Relaxed structures: Fm-3m Pt(100) on P4/nmm WO3(001)

4 cells of Pt(100) on 1 of WO3(001), with [01-1] along [100]; the film is strained by −4.7% and −4.7% in the plane and +6.3% along its normal. The learned potential PET-MAD placed the film on the substrate, for up to three pairs of terminations. DFT then relaxed up to 6 Å on each side of the interface, with the rest of the substrate held and the rest of the film rigid, and the same atoms of each slab alone.

The slab of P4/nmm WO3(001) alone (36 O and 12 W atoms), relaxed in r2SCAN+rVV10:
48
Lattice="5.3025 0 0 0 5.3025 0 0 0 38.4" pbc="T T F"
O 0 2.65 7.253
W 0.006 2.653 8.938
O 1.351 1.299 9.213
O 3.949 1.298 9.214
O 1.346 4.006 9.203
O 3.942 3.998 9.203
W 2.656 0.001 9.629
O 5.3 2.655 11.261
O 2.653 5.3 11.347
W 0 2.651 13.015
O 1.326 1.326 13.272
O 3.977 1.326 13.272
O 1.326 3.977 13.272
O 3.977 3.977 13.272
W 2.651 0 13.528
O 0 2.651 15.182
O 2.651 0 15.281
W 0 2.651 16.936
O 1.326 1.326 17.192
O 3.977 1.326 17.192
O 1.326 3.977 17.192
O 3.977 3.977 17.192
W 2.651 0 17.449
O 0 2.651 19.103
O 2.651 0 19.202
W 0 2.651 20.856
O 1.326 1.326 21.113
O 3.977 1.326 21.113
O 1.326 3.977 21.113
O 3.977 3.977 21.113
W 2.651 0 21.369
O 0 2.651 23.023
O 2.651 0 23.122
W 0 2.651 24.776
O 1.326 1.326 25.033
O 3.977 1.326 25.033
O 1.326 3.977 25.033
O 3.977 3.977 25.033
W 2.651 0 25.322
O 5.301 2.651 26.973
O 2.651 0 27.064
W 0.002 2.65 28.696
O 1.3 1.352 29.11
O 4 1.351 29.112
O 1.297 3.955 29.111
O 3.999 3.951 29.114
W 2.653 5.301 29.396
O 2.649 0.001 31.08

The strained slab of Fm-3m Pt(100) alone (24 Pt atoms), relaxed in r2SCAN+rVV10:
24
Lattice="5.3025 0 0 0 5.3025 0 0 0 24" pbc="T T F"
Pt 2.395 0.283 6.71
Pt 0.454 2.225 6.717
Pt 3.107 2.933 6.713
Pt 5.048 4.875 6.713
Pt 4.086 1.24 8.809
Pt 1.439 3.895 8.809
Pt 1.435 1.244 9.001
Pt 4.092 3.89 9.001
Pt 0.151 2.529 11.01
Pt 2.803 2.593 11.008
Pt 0.086 5.179 11.008
Pt 2.736 5.245 11.007
Pt 1.447 1.231 13.109
Pt 4.098 1.231 13.109
Pt 1.447 3.882 13.109
Pt 4.098 3.882 13.109
Pt 0.119 2.555 15.195
Pt 2.771 2.555 15.195
Pt 0.119 5.206 15.195
Pt 2.771 5.206 15.195
Pt 1.444 1.231 17.239
Pt 4.095 1.231 17.239
Pt 1.444 3.883 17.239
Pt 4.095 3.883 17.239
